Relaxed crystal structures

LiC5O4N2H3·H2O (P1), relaxed in r2SCAN+rVV10:
{"group": "P1", "cell": {"a": 4.913, "b": 5.221, "c": 6.661, "alpha": 88.79, "beta": 78.18, "gamma": 78.93}, "sites": [["Li", "1a", 0, 0, 0], ["C", "1a", 0.3878, 0.2964, 0.7381], ["C", "1a", 0.6456, 0.2139, 0.384], ["C", "1a", 0.7607, 0.5238, 0.6001], ["C", "1a", 0.8108, 0.4024, 0.4143], ["C", "1a", 0.9207, 0.727, 0.6512], ["O", "1a", 0.126, 0.771, 0.5169], ["O", "1a", 0.1957, 0.259, 0.8789], ["O", "1a", 0.3046, 0.7875, 0.1149], ["O", "1a", 0.6746, 0.0911, 0.2205], ["O", "1a", 0.8333, 0.8315, 0.8248], ["N", "1a", 0.4439, 0.1698, 0.5513], ["N", "1a", 0.5562, 0.4697, 0.7567], ["H", "1a", 0.2312, 0.7455, 0.2579], ["H", "1a", 0.3209, 0.0328, 0.5386], ["H", "1a", 0.4459, 0.8913, 0.1277], ["H", "1a", 0.5097, 0.5736, 0.8933], ["H", "1a", 0.972, 0.4432, 0.2876]]}

LiWO2N (Cc), relaxed in r2SCAN+rVV10:
{"group": "Cc", "cell": {"a": 9.863, "b": 5.059, "c": 5.342, "beta": 128.06}, "sites": [["Li", "4a", 0.72, 0.261, 0.28], ["W", "4a", -0.014, 0.2415, -0.0303], ["N", "4a", 0.775, 0.1308, 0.7393], ["O", "4a", 0.0805, 0.0526, 0.354], ["O", "4a", 0.963, 0.5688, 0.1145]]}

LiVMo3O12 (R3), relaxed in r2SCAN+rVV10:
{"group": "R3", "cell": {"a": 5.061, "c": 26.709}, "sites": [["Li", "3a", 0, 0, 0.1375], ["Mo", "3a", 0, 0, -0.0069], ["V", "3a", 0, 0, 0.2501], ["Mo", "3a", 0, 0, 0.4979], ["Mo", "3a", 0, 0, 0.7439], ["O", "9b", 0.9329, 0.6656, 0.0266], ["O", "9b", 0.3292, 0.0672, 0.2769], ["O", "9b", 0.9314, 0.6582, 0.5255], ["O", "9b", 0.3303, 0.0423, 0.7761]]}

LiAgV2O6 (R3), relaxed in r2SCAN+D4:
{"group": "R3", "cell": {"a": 5.188, "c": 13.447}, "sites": [["Li", "3a", 0, 0, 0.285], ["Ag", "3a", 0, 0, 0.7546], ["V", "3a", 0, 0, 0.0053], ["V", "3a", 0, 0, 0.5106], ["O", "9b", 0.1008, 0.3329, 0.0609], ["O", "9b", 0.6767, 0.9363, 0.5646]]}

LiVMo3O12 (P1), relaxed in r2SCAN+rVV10:
{"group": "P1", "cell": {"a": 5.045, "b": 5.089, "c": 9.214, "alpha": 76.48, "beta": 76.69, "gamma": 60.88}, "sites": [["Li", "1a", 0, 0, 0], ["V", "1a", 0.8668, 0.8718, 0.3315], ["Mo", "1a", 0.1609, 0.0984, 0.5633], ["Mo", "1a", 0.3831, 0.3831, 0.8175], ["Mo", "1a", 0.658, 0.6056, 0.0813], ["O", "1a", 0.0528, 0.6449, 0.9206], ["O", "1a", 0.1316, 0.9227, 0.4238], ["O", "1a", 0.2166, 0.3793, 0.6656], ["O", "1a", 0.2966, 0.6721, 0.1745], ["O", "1a", 0.4019, 0.7799, 0.6754], ["O", "1a", 0.417, 0.034, 0.9237], ["O", "1a", 0.5395, 0.1155, 0.4198], ["O", "1a", 0.6667, 0.4149, 0.9225], ["O", "1a", 0.7191, 0.8748, 0.162], ["O", "1a", 0.8059, 0.1783, 0.677], ["O", "1a", 0.9027, 0.2648, 0.1766], ["O", "1a", 0.928, 0.5347, 0.4233]]}

LiVMo3O12 (Pm), relaxed in r2SCAN+rVV10:
{"group": "Pm", "cell": {"a": 9.374, "b": 3.671, "c": 6.595, "beta": 111.38}, "sites": [["Li", "1a", 0, 0, 0], ["V", "1a", 0.1791, 0, 0.6925], ["Mo", "1a", 0.813, 0, 0.3643], ["Mo", "1b", 0.6687, 0.5, 0.6795], ["Mo", "1b", 0.2956, 0.5, 0.3834], ["O", "1a", 0.0022, 0, 0.7077], ["O", "1a", 0.9672, 0, 0.2814], ["O", "1b", 0.5151, 0.5, 0.7584], ["O", "1b", 0.4689, 0.5, 0.3437], ["O", "1a", 0.2964, 0, 0.9343], ["O", "1a", 0.6615, 0, 0.1295], ["O", "1b", 0.8267, 0.5, 0.914], ["O", "1b", 0.1532, 0.5, 0.1338], ["O", "1a", 0.2987, 0, 0.4758], ["O", "1a", 0.6759, 0, 0.5886], ["O", "1b", 0.7991, 0.5, 0.4543], ["O", "1b", 0.1857, 0.5, 0.6006]]}

LiVMo3O12 (P1), relaxed in r2SCAN+rVV10:
{"group": "P1", "cell": {"a": 5.295, "b": 5.02, "c": 7.428, "alpha": 90.22, "beta": 86.4, "gamma": 90.68}, "sites": [["Li", "1a", 0.33, 0.24, 0.05], ["V", "1a", 0.2871, 0.725, 0.2172], ["Mo", "1a", 0.7806, 0.2481, 0.2856], ["Mo", "1a", 0.7835, 0.2412, 0.7789], ["Mo", "1a", 0.2866, 0.7618, 0.7177], ["O", "1a", 0.9419, 0.5506, 0.3085], ["O", "1a", 0.0346, 0.0531, 0.1937], ["O", "1a", 0.0456, 0.4456, 0.7036], ["O", "1a", 0.9396, 0.9399, 0.8099], ["O", "1a", 0.5204, 0.9576, 0.1926], ["O", "1a", 0.4393, 0.4502, 0.2896], ["O", "1a", 0.4287, 0.0619, 0.8109], ["O", "1a", 0.5487, 0.5536, 0.6928], ["O", "1a", 0.2444, 0.6291, 0.002], ["O", "1a", 0.7369, 0.1319, 0.5088], ["O", "1a", 0.7348, 0.3554, 0.0014], ["O", "1a", 0.2435, 0.8517, 0.4983]]}
